Relaxed structures from a DFT study of Ca on Hf's site next to interstitial H in HfO2 (P21/c)

They can include metastable forms, forms that only their symmetry keeps from distorting, and reference structures, such as a clean host or a free molecule. Many lattices were held, and may come from another functional. Learned potentials proposed many of the starting structures, and made any amorphous part.

A supercell with the defect (1 Ca, 1 H, 31 Hf and 64 O atoms, charge -1), relaxed in r2SCAN:
97
Lattice="1.7293 0 -10.4475 9.3624 0 5.2101 -5.1136 -10.3633 0.0068" pbc="T T T"
O -1.32 -8.637 -9.621
Hf 0.401 -2.371 -9.347
Hf -2.479 -10.153 -8.901
O -0.829 -6.064 -8.643
O 4.349 -0.88 -8.645
O 1.026 -9.1 -8.003
O 1.047 -3.808 -7.94
O 1.454 -6.413 -7.821
O 1.55 -1.326 -7.726
O -1.755 -9.512 -7.008
O 3.341 -4.367 -6.991
Hf -0.048 -5.383 -6.756
Hf 5.095 -5.425 -6.755
Hf 5.113 -0.191 -6.736
Ca 2.038 -7.894 -6.25
Hf 2.198 -2.799 -6.318
Hf 7.301 -2.808 -6.313
O 4.106 -7.047 -6.122
O -1.212 -6.926 -6.053
O 3.933 -1.736 -6.049
O 0.617 -3.869 -5.351
O 5.759 -9.162 -5.336
O 5.725 -3.931 -5.344
O 0.471 -9.192 -5.216
O 6.281 -6.433 -5.119
O 0.97 -6.318 -5.056
O 6.255 -1.279 -5.119
O 1.11 -1.232 -5.122
O -2.234 -8.594 -4.389
O 8.049 -3.464 -4.427
O 2.913 -3.417 -4.399
O 2.939 -8.656 -4.271
Hf 4.624 -7.584 -4.164
Hf -0.455 -2.378 -4.151
Hf -0.47 -7.56 -4.128
Hf 4.657 -2.365 -4.149
Hf -3.35 -10.132 -3.703
Hf 1.736 -10.129 -3.688
Hf 6.853 -4.971 -3.717
Hf 1.739 -4.946 -3.707
O 3.488 -6.011 -3.489
O -1.649 -6.043 -3.409
O 8.584 -0.885 -3.418
O 3.493 -0.836 -3.441
O 0.17 -9.011 -2.672
O 5.311 -9.037 -2.726
O 0.178 -3.848 -2.716
O 5.282 -3.842 -2.731
O 0.68 -6.516 -2.492
O 5.772 -6.522 -2.519
O 0.726 -1.367 -2.509
O 5.775 -1.342 -2.502
O -2.629 -9.517 -1.781
O 2.492 -4.349 -1.788
O 7.589 -4.309 -1.813
O 2.46 -9.55 -1.744
Hf -0.89 -5.411 -1.523
Hf 4.23 -5.402 -1.549
Hf 4.221 -0.21 -1.528
Hf 9.327 -0.215 -1.54
Hf 1.32 -7.988 -1.086
Hf 6.432 -7.987 -1.109
Hf 1.347 -2.845 -1.067
Hf 6.426 -2.807 -1.096
O -2.053 -6.926 -0.806
O 3.071 -6.933 -0.846
O 3.063 -1.747 -0.82
O 8.157 -1.734 -0.819
O -0.236 -9.113 -0.106
O 4.852 -9.099 -0.123
O -0.243 -3.946 -0.101
O 4.864 -3.926 -0.121
O 0.261 -6.451 0.095
O 5.362 -6.423 0.088
O 0.276 -1.295 0.117
O 5.362 -1.248 0.109
O 2.064 -8.616 0.834
O 2.069 -3.452 0.828
O 7.179 -3.458 0.798
Hf -1.319 -7.553 1.11
Hf 3.807 -7.549 1.066
Hf 3.791 -2.372 1.092
Hf 0.88 -10.139 1.504
Hf 0.871 -4.99 1.535
Hf 6.005 -4.962 1.519
O 2.636 -6.024 1.766
O 7.739 -0.884 1.808
O 4.439 -9.033 2.496
O 4.446 -3.832 2.498
O 4.944 -6.52 2.699
O 4.969 -1.319 2.727
O 1.8 -9.448 3.401
O 6.75 -4.317 3.419
H 2.245 -8.565 3.485
Hf 8.58 -0.308 3.692
Hf 5.57 -7.984 4.145
O 7.308 -1.715 4.403

A supercell with the defect (1 Ca, 1 H, 31 Hf and 64 O atoms, charge -1), relaxed in HSE06:
97
Lattice="1.7293 0 -10.4475 9.3624 0 5.2101 -5.1136 -10.3633 0.0068" pbc="T T T"
O -1.308 -8.656 -9.64
Hf 0.395 -2.371 -9.345
Hf -2.474 -10.152 -8.901
O -0.843 -6.083 -8.622
O 4.338 -0.897 -8.626
O 1.036 -9.103 -8.011
O 1.057 -3.808 -7.947
O 1.443 -6.406 -7.818
O 1.541 -1.323 -7.718
O -1.742 -9.493 -7.026
O 3.351 -4.35 -7.009
Hf -0.054 -5.383 -6.755
Hf 5.093 -5.427 -6.756
Hf 5.11 -0.191 -6.734
Ca 2.041 -7.893 -6.25
Hf 2.202 -2.8 -6.319
Hf 7.305 -2.809 -6.314
O 4.098 -7.027 -6.102
O -1.226 -6.907 -6.033
O 3.922 -1.718 -6.031
O 0.626 -3.866 -5.358
O 5.736 -3.931 -5.353
O 5.771 -9.161 -5.344
O 0.477 -9.191 -5.218
O 6.275 -6.437 -5.112
O 0.96 -6.317 -5.051
O 6.245 -1.284 -5.111
O 1.098 -1.232 -5.113
O -2.226 -8.61 -4.407
O 8.062 -3.483 -4.447
O 2.924 -3.436 -4.418
O 2.954 -8.679 -4.289
Hf 4.619 -7.584 -4.163
Hf -0.461 -2.377 -4.151
Hf -0.475 -7.56 -4.129
Hf 4.653 -2.365 -4.149
Hf -3.346 -10.131 -3.703
Hf 1.74 -10.128 -3.687
Hf 6.857 -4.972 -3.719
Hf 1.741 -4.946 -3.707
O 3.475 -6.03 -3.472
O -1.66 -6.06 -3.39
O 3.483 -0.852 -3.424
O 8.573 -0.905 -3.398
O 0.181 -9.012 -2.677
O 5.323 -9.039 -2.733
O 0.188 -3.85 -2.724
O 5.293 -3.845 -2.74
O 0.669 -6.515 -2.484
O 5.761 -6.52 -2.51
O 0.715 -1.365 -2.5
O 5.763 -1.341 -2.494
O -2.616 -9.499 -1.799
O 2.471 -9.534 -1.76
O 2.503 -4.33 -1.806
O 7.601 -4.29 -1.833
Hf -0.895 -5.412 -1.523
Hf 4.225 -5.403 -1.55
Hf 4.217 -0.211 -1.528
Hf 9.323 -0.216 -1.539
Hf 1.322 -7.989 -1.085
Hf 6.435 -7.987 -1.11
Hf 1.351 -2.846 -1.065
Hf 6.431 -2.808 -1.098
O -2.064 -6.907 -0.786
O 3.06 -6.917 -0.83
O 3.052 -1.729 -0.802
O 8.145 -1.715 -0.798
O -0.224 -9.115 -0.112
O 4.862 -9.096 -0.131
O -0.231 -3.948 -0.108
O 4.876 -3.924 -0.131
O 0.25 -6.456 0.102
O 5.351 -6.424 0.095
O 0.264 -1.297 0.124
O 5.352 -1.25 0.118
O 2.074 -8.634 0.817
O 2.08 -3.468 0.811
O 7.191 -3.477 0.778
Hf -1.324 -7.552 1.111
Hf 3.803 -7.549 1.063
Hf 3.785 -2.371 1.092
Hf 0.882 -10.139 1.502
Hf 0.872 -4.99 1.536
Hf 6.01 -4.961 1.519
O 2.624 -6.041 1.782
O 7.727 -0.902 1.828
O 4.451 -9.035 2.488
O 4.458 -3.833 2.487
O 4.933 -6.518 2.705
O 4.957 -1.317 2.736
O 1.816 -9.43 3.384
O 6.761 -4.3 3.4
H 2.256 -8.553 3.478
Hf 8.575 -0.31 3.694
Hf 5.575 -7.985 4.146
O 7.298 -1.701 4.422

A supercell with the defect (1 Ca, 1 H, 31 Hf and 64 O atoms, charge -1), relaxed in PBEsol:
97
Lattice="1.7293 0 -10.4475 9.3624 0 5.2101 -5.1136 -10.3633 0.0068" pbc="T T T"
O -1.32 -8.637 -9.622
Hf 0.403 -2.367 -9.348
Hf -2.481 -10.151 -8.902
O -0.834 -6.065 -8.642
O 4.346 -0.88 -8.643
O 1.025 -9.099 -8
O 1.048 -3.809 -7.939
O 1.453 -6.416 -7.821
O 1.549 -1.329 -7.728
O -1.754 -9.513 -7.008
O 3.34 -4.376 -6.988
Hf -0.049 -5.387 -6.757
Hf 5.098 -5.432 -6.757
Hf 5.115 -0.197 -6.735
Ca 2.031 -7.899 -6.251
Hf 2.196 -2.806 -6.319
Hf 7.298 -2.814 -6.314
O 4.12 -7.084 -6.145
O -1.215 -6.925 -6.05
O 3.93 -1.738 -6.049
O 5.762 -9.165 -5.332
O 0.617 -3.872 -5.349
O 5.724 -3.932 -5.344
O 0.471 -9.191 -5.216
O 6.273 -6.431 -5.122
O 0.971 -6.32 -5.06
O 6.253 -1.278 -5.12
O 1.11 -1.233 -5.124
O -2.232 -8.595 -4.392
O 8.051 -3.465 -4.43
O 2.915 -3.418 -4.401
O 2.943 -8.657 -4.279
Hf 4.63 -7.585 -4.161
Hf -0.468 -7.555 -4.127
Hf -0.453 -2.372 -4.148
Hf 4.659 -2.36 -4.148
Hf -3.351 -10.129 -3.703
Hf 1.734 -10.123 -3.69
Hf 6.849 -4.965 -3.718
Hf 1.737 -4.942 -3.708
O 3.489 -6.013 -3.496
O -1.652 -6.043 -3.407
O 8.582 -0.886 -3.418
O 3.492 -0.837 -3.438
O 0.171 -9.011 -2.671
O 5.31 -9.037 -2.726
O 0.179 -3.847 -2.714
O 5.281 -3.84 -2.729
O 0.68 -6.517 -2.495
O 5.772 -6.525 -2.521
O 0.725 -1.367 -2.511
O 5.776 -1.342 -2.504
O -2.625 -9.517 -1.781
O 2.494 -4.35 -1.792
O 7.59 -4.307 -1.816
O 2.464 -9.548 -1.75
Hf -0.889 -5.416 -1.523
Hf 4.232 -5.407 -1.55
Hf 4.225 -0.215 -1.525
Hf 9.329 -0.221 -1.54
Hf 1.319 -7.993 -1.088
Hf 6.43 -7.993 -1.109
Hf 1.344 -2.848 -1.067
Hf 6.424 -2.81 -1.095
O -2.058 -6.925 -0.804
O 3.069 -6.932 -0.847
O 3.062 -1.747 -0.818
O 8.154 -1.732 -0.815
O -0.235 -9.112 -0.103
O 4.853 -9.101 -0.122
O -0.243 -3.948 -0.1
O 4.864 -3.928 -0.12
O 0.259 -6.451 0.093
O 5.362 -6.423 0.086
O 0.275 -1.296 0.116
O 5.362 -1.245 0.11
O 2.069 -8.617 0.825
O 2.071 -3.452 0.828
O 7.181 -3.457 0.797
Hf -1.32 -7.55 1.109
Hf 3.809 -7.546 1.066
Hf 3.793 -2.367 1.093
Hf 0.882 -10.126 1.511
Hf 0.868 -4.986 1.533
Hf 6.002 -4.957 1.518
O 2.635 -6.023 1.765
O 7.734 -0.885 1.811
O 4.445 -9.032 2.496
O 4.443 -3.836 2.5
O 4.945 -6.521 2.696
O 4.966 -1.322 2.726
O 1.814 -9.429 3.393
O 6.752 -4.316 3.416
H 2.254 -8.516 3.545
Hf 8.574 -0.306 3.69
Hf 5.567 -7.991 4.143
O 7.304 -1.715 4.404

A supercell with the defect (1 Ca, 1 H, 31 Hf and 64 O atoms, charge -1), relaxed in RPBE:
97
Lattice="1.7293 0 -10.4475 9.3624 0 5.2101 -5.1136 -10.3633 0.0068" pbc="T T T"
O -1.345 -8.6 -9.585
Hf 0.404 -2.37 -9.351
Hf -2.482 -10.154 -8.901
O -0.803 -6.024 -8.684
O 4.372 -0.844 -8.682
O 1.015 -9.093 -7.989
O 1.031 -3.808 -7.931
O 1.47 -6.427 -7.823
O 1.563 -1.334 -7.739
O -1.781 -9.552 -6.971
O 3.312 -4.412 -6.949
Hf -0.043 -5.384 -6.758
Hf 5.093 -5.429 -6.754
Hf 5.117 -0.191 -6.738
Hf 2.195 -2.801 -6.318
Hf 7.295 -2.809 -6.312
Ca 2.034 -7.894 -6.248
O 4.126 -7.096 -6.166
O -1.186 -6.964 -6.09
O 3.959 -1.776 -6.089
O 5.744 -9.169 -5.323
O 0.605 -3.877 -5.342
O 5.708 -3.934 -5.333
O 0.462 -9.192 -5.213
O 6.287 -6.426 -5.131
O 0.986 -6.319 -5.066
O 6.269 -1.268 -5.13
O 1.127 -1.229 -5.136
O -2.255 -8.557 -4.355
O 2.889 -3.377 -4.363
O 8.024 -3.425 -4.391
O 2.904 -8.603 -4.228
Hf 4.625 -7.586 -4.166
Hf -0.451 -2.378 -4.153
Hf 4.661 -2.364 -4.151
Hf -0.465 -7.558 -4.129
Hf -3.351 -10.132 -3.704
Hf 1.731 -10.126 -3.687
Hf 6.847 -4.969 -3.715
Hf 1.738 -4.947 -3.707
O 3.517 -5.97 -3.531
O 3.518 -0.799 -3.475
O 8.608 -0.842 -3.459
O -1.626 -6.004 -3.444
O 0.155 -9.005 -2.664
O 5.294 -9.034 -2.718
O 0.164 -3.843 -2.706
O 5.266 -3.834 -2.719
O 0.697 -6.519 -2.503
O 5.786 -6.529 -2.531
O 0.745 -1.373 -2.523
O 5.792 -1.345 -2.514
O 2.47 -4.39 -1.753
O 7.561 -4.352 -1.774
O -2.654 -9.555 -1.744
O 2.435 -9.59 -1.706
Hf 4.236 -5.403 -1.55
Hf -0.888 -5.411 -1.524
Hf 4.225 -0.211 -1.527
Hf 9.33 -0.215 -1.543
Hf 1.321 -7.987 -1.087
Hf 6.43 -7.988 -1.108
Hf 1.345 -2.847 -1.067
Hf 6.423 -2.806 -1.094
O 3.096 -6.97 -0.883
O 3.088 -1.785 -0.856
O 8.183 -1.774 -0.859
O -2.032 -6.962 -0.843
O -0.25 -9.115 -0.096
O 4.84 -9.106 -0.113
O -0.26 -3.948 -0.091
O 4.849 -3.932 -0.109
O 0.275 -6.445 0.085
O 5.379 -6.419 0.078
O 0.294 -1.293 0.106
O 5.378 -1.243 0.099
O 7.155 -3.418 0.835
O 2.045 -8.58 0.865
O 2.047 -3.418 0.865
Hf -1.315 -7.555 1.109
Hf 3.811 -7.549 1.068
Hf 3.796 -2.372 1.092
Hf 0.881 -10.133 1.507
Hf 0.868 -4.99 1.536
Hf 5.999 -4.96 1.521
O 2.659 -5.987 1.732
O 7.764 -0.846 1.77
O 4.427 -9.03 2.504
O 4.426 -3.83 2.512
O 4.96 -6.525 2.689
O 4.987 -1.323 2.716
O 1.78 -9.47 3.437
H 2.233 -8.575 3.523
O 6.727 -4.351 3.455
Hf 8.587 -0.307 3.687
Hf 5.565 -7.985 4.145
O 7.327 -1.746 4.367
